Relaxed point defects in AsSe2 (C2)

Each is one defect in a periodic cell, named by the atoms that it adds and removes. Nearby atoms may have rearranged, and its site needn't be the most stable one. Unless it was free, the lattice is the bulk crystal's, which may come from another functional.

One As vacancy (As15Se32, charge +1), loosely relaxed in r2SCAN+rVV10:
47
Lattice="-7.7212 -6.2493 0.2306 1.3332 -6.2493 9.8384 -6.3881 4.1662 10.069" pbc="T T T"
Se -6.912 -4.402 3.564
Se -4.253 -2.41 4.18
As -8.544 -6.008 4.526
As -5.647 -3.889 5.526
Se -2.32 -2.34 5.539
As -5.703 -8.165 5.655
As -5.684 0.258 5.712
Se -9.951 -4.465 5.809
Se 0.325 -4.374 6.387
Se -7.352 -6.521 6.548
Se -7.308 -2.353 6.576
Se -2.829 -4.716 8.472
Se -2.676 -0.603 8.509
Se -10.523 -3.023 8.716
As -1.166 -6.424 9.032
Se -5.391 -7.414 9.136
Se -5.185 -2.437 9.258
As -8.878 -4.691 9.399
Se -5.418 1.302 9.409
As -8.735 -8.594 9.602
As -8.437 -0.863 9.71
Se -4.153 -9.176 10.01
As -4.074 -0.463 10.481
Se -7.13 -11.588 10.557
Se -7.114 -2.754 10.586
Se -7.151 -7.102 10.705
As -3.52 -4.627 10.778
Se -7.327 1.017 10.789
As -11.28 -2.73 11.003
Se -2.079 -6.623 11.254
Se -2.002 -2.827 11.49
Se -9.765 -4.689 11.638
Se -9.789 -0.882 11.676
Se -5.588 -6.457 13.552
Se -5.575 -2.352 13.579
Se -13.282 -4.517 13.699
Se -2.954 -4.453 14.233
Se -10.66 -2.506 14.413
As -7.284 0.226 14.421
As -7.283 -8.005 14.491
Se -10.632 -6.573 14.499
As -7.245 -3.945 14.541
As -4.368 -1.798 15.573
Se -8.725 -2.422 15.771
Se -8.687 -6.525 15.86
Se -6.01 -4.451 16.544
Se -11.57 -7.035 19.264

One As vacancy (As15Se32, charge -1), loosely relaxed in r2SCAN+rVV10:
47
Lattice="-7.7212 -6.2493 0.2306 1.3332 -6.2493 9.8384 -6.3881 4.1662 10.069" pbc="T T T"
Se -6.813 -4.438 3.634
Se -4.163 -2.419 4.36
As -8.443 -6.021 4.611
As -5.58 -8.107 5.707
As -5.568 -3.957 5.658
Se -2.175 -2.402 5.652
As -5.617 0.186 5.705
Se -9.889 -4.469 5.875
Se -7.226 -6.525 6.648
Se -7.286 -2.415 6.596
Se -3.294 -5.196 8.455
Se -2.905 -0.774 8.459
Se -10.602 -2.682 8.797
As -1.488 -6.768 9.152
As -1.287 -2.508 9.269
Se -5.531 -2.91 9.431
Se -5.375 1.441 9.384
Se -5.464 -10.794 9.541
As -8.822 -0.104 9.524
As -8.907 -4.328 9.569
Se -5.224 -8.292 9.669
As -3.969 -0.232 10.542
As -4.004 -4.555 10.647
Se -7.253 -7.52 10.697
Se 0.293 -5.198 10.65
Se -7.316 1.376 10.758
Se -7.4 -2.944 10.87
As -11.564 -1.999 10.918
Se -1.993 -6.588 11.449
Se -2.363 -2.852 11.37
Se -9.899 -4.996 11.629
Se -9.855 -0.514 11.671
Se -5.49 -6.54 13.517
Se -5.469 -2.401 13.503
Se -13.156 -4.431 13.74
Se -2.837 -4.581 14.226
As -7.155 -8.158 14.401
Se -10.551 -6.628 14.422
Se -10.536 -2.474 14.413
As -7.138 0.262 14.416
As -7.144 -3.948 14.476
As -4.266 -1.856 15.509
Se -8.566 -6.644 15.713
Se -8.549 -2.323 15.679
Se -5.946 -0.281 16.435
Se -5.914 -4.448 16.48
Se -9.077 -4.772 18.45

One As vacancy (As15Se32, charge -3), loosely relaxed in r2SCAN+rVV10:
47
Lattice="-7.7212 -6.2493 0.2306 1.3332 -6.2493 9.8384 -6.3881 4.1662 10.069" pbc="T T T"
Se -6.79 -4.337 3.67
Se -4.083 -2.586 4.409
As -0.75 -3.719 4.456
Se -2.006 -1.89 5.483
As -5.591 0.155 5.588
As -5.62 -4.103 5.663
As -5.666 -8.083 5.831
Se -9.853 -4.233 5.891
Se -7.262 -2.411 6.649
Se -7.248 -6.666 6.796
Se -2.885 -4.968 8.448
Se -2.933 -0.773 8.422
Se -10.709 -2.901 8.707
As -1.123 -6.47 9.329
Se -5.445 -2.9 9.343
Se -5.39 -11.143 9.431
As -8.859 -8.569 9.414
Se -5.38 -7.111 9.428
As -8.934 -4.44 9.439
Se -5.466 1.33 9.415
As -8.89 -0.283 9.564
As -3.932 -4.425 10.557
As -3.941 -0.239 10.558
Se -7.385 -3 10.713
Se -7.361 -11.18 10.764
As -3.854 -8.511 10.771
Se -7.348 -7.163 10.757
As -11.671 -2.287 10.897
Se -7.345 1.107 10.851
Se -2.206 -2.813 11.305
Se -2.15 -6.859 11.466
Se -9.92 -4.94 11.58
Se -9.882 -0.829 11.684
Se -5.477 -6.503 13.468
Se -5.586 -2.381 13.468
Se -13.119 -4.451 13.762
Se -2.823 -4.452 14.256
Se -10.56 -6.734 14.386
As -7.191 -4.073 14.424
As -7.281 -8.54 14.526
Se -10.589 -2.445 14.51
As -4.298 -1.964 15.44
Se -8.6 -6.646 15.685
Se -8.555 -2.483 15.735
Se -5.972 -4.506 16.439
Se -5.92 -0.305 16.475
Se -9.249 -4.915 18.681

One As vacancy (As15Se32, charge -5), loosely relaxed in r2SCAN+rVV10:
47
Lattice="-7.7212 -6.2493 0.2306 1.3332 -6.2493 9.8384 -6.3881 4.1662 10.069" pbc="T T T"
Se -6.81 -4.405 3.82
Se -4.132 -2.557 4.392
Se -4.292 -6.578 4.457
As -0.78 -3.947 4.521
As -8.636 -5.894 4.841
Se -2.203 -2.285 5.743
As -5.636 -8.163 5.793
As -5.615 -3.866 5.829
Se -9.746 -4.48 6.294
Se -7.257 -6.586 6.707
Se -7.172 -2.151 6.695
Se -2.787 -5.106 8.41
Se -2.956 -0.747 8.448
Se -10.597 -2.823 8.775
Se -5.363 -6.72 9.312
As -8.873 -8.606 9.441
As -1.133 -6.743 9.362
Se -5.42 -2.874 9.364
As -8.93 -4.534 9.523
As -8.834 -0.274 9.549
Se -5.451 1.285 9.462
Se -5.248 -10.817 9.621
Se -7.29 -7.2 10.646
As -3.873 -4.811 10.556
As -3.947 -0.373 10.601
Se -7.192 -11.535 10.837
Se -7.283 -3.21 10.778
As -11.611 -2.149 10.869
Se -7.323 1.149 10.917
Se -2.167 -2.783 11.289
Se -2.109 -6.635 11.493
Se -9.954 -4.977 11.655
Se -9.778 -0.841 11.731
Se -5.654 -6.659 13.384
Se -5.767 -2.132 13.375
Se -3.251 -4.319 13.737
Se -13.247 -4.461 13.839
Se -10.587 -6.764 14.288
As -7.239 -3.93 14.304
As -7.192 -8.27 14.536
As -4.269 -5.881 15.186
As -4.243 -2.148 15.226
Se -8.678 -6.656 15.678
Se -8.642 -2.555 15.738
Se -6.014 -4.45 16.29
Se -5.876 -0.347 16.507
Se -9.054 -4.999 18.617

One As vacancy (As15Se32, charge -2, atomic moments summing to 0.7 μB), relaxed in r2SCAN+rVV10:
47
Lattice="-7.7212 -6.2493 0.2306 1.3332 -6.2493 9.8384 -6.3881 4.1662 10.069" pbc="T T T"
Se -6.767 -4.39 3.656
As -0.792 -3.658 4.397
Se -4.117 -2.58 4.375
Se -4.258 -6.523 4.479
Se -2.076 -1.9 5.462
As -5.704 0.133 5.647
Se -9.914 -4.478 5.732
As -5.623 -4.074 5.652
As -5.725 -8.001 5.872
Se 0.389 -4.389 6.397
Se -7.33 -2.415 6.592
Se -7.335 -6.613 6.829
Se -2.84 -4.96 8.479
Se -2.881 -0.781 8.452
Se -10.604 -2.903 8.699
As -1.1 -6.499 9.346
Se -5.383 -11.176 9.389
Se -5.35 -7.098 9.423
Se -5.414 -2.91 9.35
Se -5.432 1.259 9.391
As -8.82 -8.565 9.461
As -8.872 -4.472 9.506
As -8.852 -0.293 9.551
As -3.885 -4.4 10.571
As -3.905 -0.273 10.577
As -3.841 -8.537 10.729
Se -7.334 -3.004 10.744
Se -7.299 -11.265 10.786
Se -7.307 -7.141 10.77
As -11.637 -2.331 10.816
Se -7.313 1.115 10.832
Se -2.156 -2.806 11.353
Se -2.115 -6.938 11.476
Se -9.895 -4.959 11.625
Se -9.861 -0.858 11.659
Se -5.555 -6.542 13.478
Se -5.582 -2.374 13.505
Se -13.145 -4.37 13.785
Se -2.86 -4.547 14.215
As -7.157 -8.429 14.366
Se -10.619 -6.59 14.44
As -7.222 -3.976 14.462
As -4.371 -1.791 15.496
Se -8.64 -6.815 15.695
Se -8.601 -2.425 15.765
Se -5.995 -4.487 16.459
Se -9.226 -4.939 18.655

One Se vacancy (As16Se31, charge +2), loosely relaxed in r2SCAN+rVV10:
47
Lattice="-7.7212 -6.2493 0.2306 1.3332 -6.2493 9.8384 -6.3881 4.1662 10.069" pbc="T T T"
Se -6.863 -4.409 3.505
Se -4.126 -2.384 4.311
As -8.58 -6.285 4.665
As -5.507 -4.016 5.501
As -5.544 -8.252 5.647
Se -2.1 -2.39 5.553
As -5.627 0.203 5.701
Se -9.882 -4.676 5.918
Se -7.201 -2.556 6.53
Se -7.185 -6.594 6.569
Se -3.014 -0.855 8.38
Se -2.945 -4.852 8.474
As -1.171 -6.442 9.24
As -1.308 -2.455 9.161
Se -5.473 1.285 9.262
Se -5.402 -6.845 9.371
Se -5.52 -2.854 9.436
As -8.998 -0.202 9.534
Se -5.331 -11.127 9.625
As -8.521 -5 9.707
As -4.043 -0.262 10.476
As -3.915 -8.394 10.641
As -3.958 -4.353 10.625
Se -7.454 -11.077 10.693
Se -7.415 -7.09 10.689
Se -7.363 1.264 10.652
Se -7.354 -3.25 10.879
Se -2.147 -6.853 11.383
Se -2.202 -2.768 11.362
Se -10.08 -4.839 11.464
As -11.973 -1.677 11.796
Se -9.845 -0.507 11.784
Se -5.499 -6.515 13.508
Se -5.412 -2.46 13.505
Se -13.1 -4.554 13.676
Se -2.824 -4.557 14.25
Se -10.463 -2.69 14.341
As -7.062 0.125 14.391
As -7.151 -8.083 14.455
Se -10.511 -6.725 14.481
As -7.141 -3.942 14.46
As -4.216 -1.976 15.54
Se -8.54 -2.293 15.661
Se -8.565 -6.662 15.823
Se -5.966 -4.482 16.488
Se -5.93 -0.376 16.458
Se -9.316 -4.82 18.587

One Se vacancy (As16Se31, charge -2), loosely relaxed in r2SCAN+rVV10:
47
Lattice="-7.7212 -6.2493 0.2306 1.3332 -6.2493 9.8384 -6.3881 4.1662 10.069" pbc="T T T"
Se -6.863 -4.441 3.731
Se -4.258 -2.455 4.482
As -8.512 -6.041 4.62
As -5.607 -8.138 5.487
Se -2.196 -2.441 5.651
As -5.652 -4.007 5.773
As -5.671 0.255 5.857
Se -9.914 -4.564 5.996
Se -7.276 -6.659 6.602
Se -7.286 -2.455 6.792
Se -2.968 -5.01 8.466
Se -10.694 -3.017 8.724
Se -2.868 -0.762 8.98
As -1.012 -6.881 9.357
As -8.886 -0.151 9.369
Se -5.515 -6.985 9.474
As -8.845 -4.413 9.547
Se -5.297 -2.511 9.569
As -8.867 -8.707 9.685
Se -7.183 1.316 10.162
As -3.958 -8.592 10.546
As -3.94 -4.405 10.529
Se -7.387 -2.794 10.698
Se -7.289 -11.508 10.755
As -11.604 -2.276 10.811
Se -7.292 -7.403 11.003
As -3.832 0.09 11.115
Se -2.206 -7.105 11.419
Se -2.037 -3.232 11.509
Se -9.947 -0.628 11.529
Se -9.701 -4.629 11.773
Se -5.584 -2.491 13.298
Se -13.312 -4.315 13.568
Se -5.513 -6.563 13.694
Se -10.52 -6.763 13.755
Se -2.819 -4.72 14.276
As -7.198 0.288 14.301
Se -10.573 -2.36 14.383
As -7.173 -4.002 14.478
As -7.287 -8.056 14.719
As -4.172 -1.791 15.096
Se -8.581 -2.349 15.654
Se -8.655 -6.611 15.957
Se -5.866 -0.279 16.201
Se -5.897 -4.253 16.493
Se -9.372 -4.869 18.462
Se -11.832 -7.137 19.365

One Se vacancy (As16Se31, charge -4), loosely relaxed in r2SCAN+rVV10:
47
Lattice="-7.7212 -6.2493 0.2306 1.3332 -6.2493 9.8384 -6.3881 4.1662 10.069" pbc="T T T"
Se -5.207 -5.929 3.662
Se -4.076 -2.099 4.432
As -8.3 -5.63 4.808
As -6.462 -3.894 5.012
As -5.752 -7.878 5.08
As -5.481 0.041 5.711
Se -2.337 -2.736 5.884
Se -9.941 -4.352 5.992
Se 0.593 -4.206 6.361
Se -7.25 -6.726 6.68
Se -7.378 -2.263 6.73
Se -2.882 -4.994 8.559
Se -2.767 -0.795 8.554
Se -10.605 -2.828 8.7
As -1.123 -6.546 9.26
As -8.93 -0.334 9.335
Se -5.347 1.201 9.297
Se -5.354 -2.974 9.423
As -8.886 -4.303 9.52
Se -5.376 -11.198 9.552
As -8.813 -8.691 9.6
Se -5.362 -7.077 9.586
As -3.864 -0.23 10.633
Se -7.364 1.141 10.564
As -3.881 -4.45 10.708
Se -7.339 -2.79 10.735
Se -7.365 -11.324 10.833
As -3.816 -8.611 10.77
Se -7.31 -7.248 10.925
As -11.61 -2.373 11.031
Se -2.021 -7.099 11.456
Se -2.165 -2.86 11.481
Se -9.765 -0.839 11.586
Se -9.893 -4.843 11.662
Se -5.929 1.753 13.277
Se -5.356 -6.556 13.516
Se -5.455 -2.274 13.535
Se -10.493 -6.711 14.34
Se -2.878 -4.492 14.329
As -6.84 -8.333 14.353
As -7.338 -0.042 14.571
As -7.427 -3.976 14.693
As -4.273 -1.785 15.506
Se -8.631 -6.101 15.686
Se -8.679 -2.31 15.736
Se -5.946 -4.571 16.519
Se -9.353 -4.953 18.603

One Se vacancy (As16Se31, charge -3, atomic moments summing to 0.6 μB), loosely relaxed in r2SCAN+rVV10:
47
Lattice="-7.7212 -6.2493 0.2306 1.3332 -6.2493 9.8384 -6.3881 4.1662 10.069" pbc="T T T"
Se -5.235 -5.981 3.711
Se -4.192 -2.383 4.397
As -8.254 -5.628 4.797
As -5.738 -7.89 5.144
As -6.34 -3.919 5.136
Se -2.29 -2.626 5.689
As -5.576 0.175 5.788
Se -9.905 -4.357 6
Se -7.344 -6.784 6.683
Se -7.336 -2.257 6.792
Se -2.897 -4.979 8.546
Se -2.76 -0.782 8.563
Se -10.6 -2.82 8.684
As -1.138 -6.529 9.282
Se -5.361 1.212 9.316
Se -5.36 -2.93 9.429
As -8.932 -0.31 9.363
Se -5.402 -11.169 9.496
As -8.87 -4.305 9.531
As -8.816 -8.675 9.631
Se -5.396 -7.05 9.563
As -3.864 -0.216 10.639
Se -7.376 1.17 10.589
As -3.854 -8.599 10.718
As -3.897 -4.429 10.687
Se -7.339 -2.786 10.748
Se -7.354 -11.332 10.836
Se -7.311 -7.241 10.947
As -11.623 -2.352 10.927
Se -2.076 -7.079 11.443
Se -2.18 -2.854 11.494
Se -9.803 -0.826 11.583
Se -9.909 -4.803 11.655
Se -5.862 1.706 13.291
Se -5.436 -2.308 13.542
Se -5.356 -6.51 13.554
Se -10.495 -6.675 14.321
Se -2.826 -4.546 14.312
As -6.778 -8.317 14.42
As -7.251 -0.072 14.481
As -7.442 -3.978 14.685
As -4.23 -1.779 15.495
Se -8.604 -6.182 15.656
Se -8.69 -2.35 15.754
Se -5.814 -0.101 16.417
Se -5.942 -4.524 16.542
Se -9.358 -4.949 18.575

One interstitial As atom (As17Se32, charge +1), loosely relaxed in r2SCAN+rVV10:
49
Lattice="-7.7212 -6.2493 0.2306 1.3332 -6.2493 9.8384 -6.3881 4.1662 10.069" pbc="T T T"
Se -6.715 -4.411 3.657
Se -4.107 -2.347 4.356
As -8.355 -6.001 4.599
Se -2.088 -2.472 5.578
As -5.633 -8.368 5.712
As -5.492 -3.878 5.652
As -5.476 0.167 5.824
Se -9.723 -4.492 5.97
Se -7.1 -6.579 6.576
Se -7.152 -2.36 6.645
Se -2.838 -0.781 8.342
Se -2.919 -4.941 8.466
Se -10.651 -2.608 8.723
Se -5.565 -3.008 9.216
As -1.137 -6.438 9.281
Se -5.47 1.116 9.255
Se -5.53 -10.777 9.351
As -8.864 -8.639 9.51
Se -5.501 -6.817 9.499
As -8.911 -0.099 9.567
As -9.22 -4.376 9.68
As -4.332 -1.033 10.2
As -4.085 -4.447 10.507
As -3.923 -8.402 10.649
As -11.797 -1.964 10.743
Se -7.42 -11.12 10.759
Se -7.31 1.297 10.771
Se -7.386 -7.243 10.902
Se -2.348 -2.704 11.321
Se -2.136 -6.884 11.416
Se -10.824 -4.902 11.412
Se -7.761 -3.353 11.432
Se -10.024 -0.519 11.637
As -8.947 -4.645 12.993
Se -5.452 -6.386 13.631
Se -5.316 -2.484 13.619
Se -13.144 -4.524 13.701
Se -10.312 -2.862 14.319
As -7.134 0.131 14.335
Se -2.726 -4.485 14.402
As -7.075 -8.062 14.503
Se -10.446 -6.765 14.585
As -6.934 -4.017 14.728
Se -8.472 -2.315 15.742
As -4.209 -1.952 15.674
Se -8.476 -6.613 15.9
Se -5.968 -0.289 16.415
Se -5.727 -4.546 16.822
Se -9.312 -4.771 18.577

One interstitial As atom (As17Se32, charge +3), relaxed in r2SCAN+rVV10:
49
Lattice="-7.7212 -6.2493 0.2306 1.3332 -6.2493 9.8384 -6.3881 4.1662 10.069" pbc="T T T"
Se -6.86 -4.414 3.621
Se -4.231 -2.419 4.408
As -8.531 -6.035 4.512
As -5.354 -0.364 5.532
As -5.64 -8.165 5.625
Se -2.165 -2.291 5.632
As -5.694 -4.157 5.689
Se -9.956 -4.573 5.859
Se 0.314 -4.365 6.436
Se -7.307 -6.512 6.531
Se -7.32 -2.553 6.665
Se -2.921 -4.716 8.564
Se -2.967 -0.832 8.646
Se -10.425 -2.945 8.925
As -1.134 -6.304 9.245
As -1.234 -2.531 9.347
Se -5.458 -6.894 9.371
Se -5.265 1.4 9.443
Se -5.452 -2.88 9.632
As -8.762 -5.158 9.725
As -8.54 -1.658 9.865
Se -7.424 1.347 10.432
As -3.859 -8.439 10.461
Se -7.296 -11.088 10.71
Se -7.369 -7.101 10.782
As -3.86 -4.457 10.768
As -4.032 -0.303 10.774
As -11.726 -2.376 10.909
Se -7.238 -3.548 11.076
Se -2.156 -6.894 11.341
Se -2.133 -2.878 11.541
Se -9.876 -0.719 11.561
Se -9.9 -5.126 11.818
Se -5.573 -6.616 13.573
Se -13.2 -4.526 13.668
Se -5.556 -2.468 13.715
Se -2.895 -4.811 14.24
Se -10.601 -2.519 14.353
As -7.212 0.236 14.427
As -7.222 -8.262 14.503
Se -10.638 -6.638 14.59
As -7.287 -3.913 14.713
Se -8.7 -2.191 15.712
As -4.375 -1.789 15.709
Se -8.677 -6.868 15.922
Se -5.923 -4.316 16.674
As -7.356 -5.579 18.184
Se -9.465 -4.386 18.255
Se -11.756 -7.14 19.401

One interstitial As atom (As17Se32, charge +5), loosely relaxed in r2SCAN+rVV10:
49
Lattice="-7.7212 -6.2493 0.2306 1.3332 -6.2493 9.8384 -6.3881 4.1662 10.069" pbc="T T T"
Se -6.818 -4.295 3.702
Se -4.18 -2.357 4.379
As -8.501 -5.815 4.602
Se -2.192 -2.652 5.648
As -5.639 -3.749 5.718
As -5.458 0.28 5.731
Se -9.826 -4.24 5.897
As -5.965 -8.202 5.971
Se -7.405 -6.451 6.686
Se -7.251 -2.139 6.677
Se -2.801 -0.729 8.406
Se -2.99 -4.887 8.537
Se -10.527 -3.184 8.955
As -1.388 -2.603 9.106
As -1.162 -6.473 9.307
Se -5.559 1.065 9.257
Se -5.51 -6.8 9.445
As -8.416 -4.206 9.497
Se -5.387 -2.717 9.523
As -9.02 -0.124 9.515
As -4.233 -0.63 10.319
As -3.982 -8.399 10.58
Se -7.309 -11.232 10.707
Se -7.422 1.298 10.71
Se -7.325 -7.531 10.819
As -3.875 -4.496 10.765
Se -7.397 -2.445 10.814
As -11.627 -2.35 10.93
Se -2.257 -6.842 11.421
Se -2.15 -2.901 11.368
Se -8.619 -5.642 11.496
Se -10.008 -0.662 11.648
As -10.903 -4.613 13.11
Se -5.416 -2.391 13.486
Se -5.438 -6.305 13.561
Se -13.219 -4.394 13.802
As -6.98 -4.126 14.223
Se -2.765 -4.417 14.265
As -7.135 -7.971 14.491
Se -10.453 -6.653 14.457
Se -10.707 -2.608 14.572
As -7.535 -0.325 14.567
Se -8.602 -2.388 15.66
As -4.498 -2.152 15.712
Se -8.512 -6.397 15.765
Se -5.871 -4.254 16.408
Se -6.131 -0.455 16.521
Se -9.375 -4.756 18.545
Se -11.799 -7.299 19.381

One interstitial As atom (As17Se32, charge -1), loosely relaxed in r2SCAN+rVV10:
49
Lattice="-7.7212 -6.2493 0.2306 1.3332 -6.2493 9.8384 -6.3881 4.1662 10.069" pbc="T T T"
Se -6.855 -4.523 3.784
Se -4.276 -2.495 4.494
As -8.521 -6.117 4.689
Se -2.203 -2.624 5.634
As -5.643 -8.198 5.713
As -5.728 0.043 5.656
As -5.704 -3.996 5.823
Se -9.969 -4.573 5.943
Se -7.41 -2.394 6.64
Se -7.294 -6.644 6.705
Se -4.639 0.986 8.247
Se -2.516 -1.027 8.358
Se -2.928 -4.976 8.556
Se -10.502 -2.208 8.813
As -5.885 2.796 9.108
Se -5.517 -2.979 9.251
As -9.036 -4.125 9.467
Se -5.47 -7.059 9.591
As -1.166 -6.55 9.555
Se -5.539 -10.709 9.721
As -8.792 -8.902 9.685
As -8.763 -0.033 9.726
As -3.884 -0.326 10.178
As -4.068 -4.489 10.592
Se -7.385 -2.875 10.736
As -11.924 -2.231 10.769
Se -7.199 1.7 10.789
As -3.828 -8.59 10.892
Se -7.421 -7.264 10.918
Se -7.402 -11.244 11.106
Se -2.388 -2.778 11.44
Se -10.194 -4.773 11.45
Se -2.298 -6.725 11.638
Se -9.576 -0.223 11.91
Se -5.549 -6.682 13.41
Se -5.496 -2.528 13.422
Se -13.233 -4.495 13.755
Se -2.909 -4.636 14.284
As -7.243 -4.051 14.292
As -7.175 0.077 14.344
As -7.233 -8.203 14.391
Se -10.671 -6.748 14.388
Se -10.641 -2.526 14.428
As -4.354 -2.013 15.48
Se -8.659 -6.586 15.611
Se -8.599 -2.486 15.619
Se -6.113 -4.611 16.332
Se -6.006 -0.435 16.423
Se -9.266 -4.777 18.769

One interstitial As atom (As17Se32, charge -3), loosely relaxed in r2SCAN+rVV10:
49
Lattice="-7.7212 -6.2493 0.2306 1.3332 -6.2493 9.8384 -6.3881 4.1662 10.069" pbc="T T T"
Se -6.772 -4.352 3.746
As -0.761 -3.518 4.179
Se -4.218 -2.267 4.448
As -8.457 -5.972 4.682
Se -2.198 -2.14 5.643
As -5.534 0.304 5.74
As -5.479 -8.011 5.826
As -5.553 -3.893 5.761
Se -9.871 -4.508 6.084
Se 0.579 -3.843 6.545
Se -7.116 -6.415 6.699
Se -7.186 -2.366 6.79
Se -2.764 -4.984 8.401
Se -2.925 -0.886 8.414
Se -10.688 -2.752 8.685
Se -5.447 -2.971 9.301
Se -5.456 1.282 9.328
Se -5.507 -11.241 9.434
Se -5.52 -7.205 9.399
As -1.125 -6.535 9.389
As -8.975 -4.394 9.381
As -8.902 -0.256 9.526
As -8.894 -8.624 9.563
As -3.94 -4.51 10.485
As -3.983 -0.234 10.476
As -3.936 -8.617 10.625
Se -7.408 -3.102 10.678
Se -7.458 -7.078 10.831
As -11.664 -2.315 10.828
Se -7.377 -11.31 10.923
Se -7.299 0.986 10.893
Se -2.296 -2.888 11.379
Se -2.209 -7.026 11.459
Se -9.954 -4.916 11.526
Se -9.905 -0.738 11.646
Se -5.27 -3.539 12.971
As -5.253 -1.186 13.382
Se -5.506 -6.612 13.632
Se -13.273 -4.065 13.686
Se -10.735 -6.734 14.274
Se -2.842 -4.341 14.345
Se -10.409 -2.327 14.485
As -7.288 -4.388 14.576
As -7.228 -8.072 14.724
Se -8.307 -2.4 15.568
As -4.437 -1.421 15.759
Se -8.45 -6.492 15.997
Se -5.835 -4.342 16.478
Se -9.304 -4.878 18.569

One interstitial As atom (As17Se32, charge +2, atomic moments summing to 0.7 μB), loosely relaxed in r2SCAN+rVV10:
49
Lattice="-7.7212 -6.2493 0.2306 1.3332 -6.2493 9.8384 -6.3881 4.1662 10.069" pbc="T T T"
Se -6.688 -4.423 3.681
Se -4.103 -2.365 4.369
As -8.33 -6.028 4.608
Se -2.076 -2.461 5.582
As -5.615 -8.438 5.662
As -5.469 -3.9 5.676
As -5.43 0.161 5.846
Se -9.694 -4.522 5.993
Se -7.045 -6.63 6.558
Se -7.123 -2.374 6.706
Se -2.974 -0.889 8.381
Se -2.95 -4.922 8.5
Se -10.733 -2.585 8.659
As -1.146 -6.43 9.286
Se -5.468 1.178 9.288
Se -5.554 -10.711 9.358
Se -5.58 -3.075 9.417
As -8.893 -8.655 9.538
Se -5.52 -6.781 9.548
As -8.933 -0.039 9.538
As -9.347 -4.381 9.554
As -4.294 -0.968 10.372
As -4.015 -4.52 10.613
As -3.938 -8.399 10.667
As -11.835 -1.92 10.711
Se -7.432 -11.105 10.773
Se -7.356 1.374 10.753
Se -7.432 -7.189 10.917
Se -7.885 -3.188 11.229
Se -2.13 -6.878 11.429
Se -10.856 -4.865 11.392
Se -2.353 -2.678 11.374
Se -10.041 -0.496 11.61
As -8.824 -4.706 12.885
Se -5.321 -2.513 13.575
Se -5.433 -6.391 13.666
Se -13.157 -4.552 13.666
Se -10.191 -2.969 14.214
As -7.154 0.128 14.323
Se -2.688 -4.511 14.408
Se -10.41 -6.772 14.532
As -7.042 -8.078 14.561
As -6.906 -4.06 14.719
As -4.19 -1.969 15.613
Se -8.467 -2.354 15.729
Se -8.465 -6.57 15.885
Se -5.929 -0.278 16.371
Se -5.684 -4.552 16.838
Se -9.345 -4.721 18.578

One interstitial Se atom (As16Se33, charge +2), loosely relaxed in r2SCAN+rVV10:
49
Lattice="-7.7212 -6.2493 0.2306 1.3332 -6.2493 9.8384 -6.3881 4.1662 10.069" pbc="T T T"
Se -6.862 -4.476 3.717
Se -4.244 -2.443 4.437
As -8.549 -6.049 4.648
As -5.665 0.083 5.635
As -5.661 -8.145 5.692
As -5.671 -3.975 5.737
Se -2.228 -2.389 5.682
Se -10.008 -4.544 5.913
Se -7.33 -6.579 6.655
Se -7.364 -2.432 6.674
Se -4.972 2.571 7.982
Se -2.772 -4.764 8.511
Se -2.85 -0.914 8.602
Se -10.602 -2.841 9.002
As -1.044 -6.437 9.258
Se -5.521 0.643 9.283
As -8.814 -8.775 9.449
Se -5.266 -6.769 9.386
Se -5.478 -2.967 9.447
Se -5.386 -10.754 9.505
As -8.891 -0.03 9.561
As -8.644 -4.933 9.758
As -3.949 -4.5 10.605
As -3.837 -8.385 10.694
Se -7.261 -6.999 10.692
Se -7.275 1.374 10.713
Se -7.328 -11.193 10.816
Se -7.376 -3.143 10.849
As -3.562 -0.728 10.921
As -11.713 -1.923 10.985
Se -1.987 -6.894 11.414
Se -2.063 -2.732 11.446
Se -9.892 -0.518 11.704
Se -9.801 -5.165 11.834
Se -5.601 -2.473 13.427
Se -5.548 -6.664 13.474
Se -13.249 -4.52 13.758
Se -2.907 -4.645 14.181
As -7.268 -4.031 14.378
Se -10.641 -2.496 14.428
As -7.234 -8.219 14.485
Se -10.668 -6.703 14.47
As -7.23 0.21 14.48
As -4.42 -1.961 15.451
Se -8.67 -6.664 15.733
Se -8.639 -2.479 15.682
Se -6.097 -4.625 16.404
Se -6.025 -0.371 16.476
Se -9.29 -4.767 18.595

One interstitial Se atom (As16Se33, charge +4), loosely relaxed in r2SCAN+rVV10:
49
Lattice="-7.7212 -6.2493 0.2306 1.3332 -6.2493 9.8384 -6.3881 4.1662 10.069" pbc="T T T"
Se -6.732 -4.426 3.661
Se -4.169 -2.536 4.322
As -8.382 -6.034 4.509
Se -2.182 -2.24 5.566
As -5.584 -8.09 5.653
As -5.57 -4.005 5.718
As -5.613 0.324 5.722
Se -9.894 -4.505 5.833
Se 0.426 -4.346 6.387
Se -7.285 -6.537 6.585
Se -7.238 -2.468 6.75
Se -3.231 -0.866 8.35
Se -2.932 -4.722 8.539
Se -10.592 -2.753 8.703
As -1.619 -2.573 8.992
As -0.992 -6.454 9.3
Se -5.452 1.444 9.336
Se -5.332 -10.987 9.42
Se -5.369 -6.967 9.388
As -9.028 -4.438 9.441
As -8.807 -0.112 9.446
Se -5.602 -2.928 9.544
As -3.837 -8.475 10.537
As -4.152 -0.277 10.508
Se -7.399 1.454 10.711
Se -7.253 -11.231 10.778
As -3.797 -4.528 10.824
As -11.574 -2.165 10.832
Se -7.107 -7.604 10.852
Se -7.433 -3.18 10.905
Se -2.233 -2.737 11.335
Se -2.16 -6.724 11.388
Se -10.057 -4.995 11.533
Se -9.752 -0.698 11.582
Se -7.371 -5.858 12.449
Se -5.338 -6.824 13.538
Se -5.454 -2.334 13.533
Se -13.135 -4.419 13.677
Se -2.876 -4.411 14.214
Se -10.525 -2.468 14.373
As -7.119 0.334 14.406
Se -10.49 -6.64 14.477
As -7.14 -3.76 14.572
As -7.313 -8.495 14.672
As -4.289 -1.766 15.568
Se -8.622 -2.246 15.727
Se -8.583 -6.819 15.858
Se -5.939 -4.444 16.529
Se -9.204 -4.832 18.504
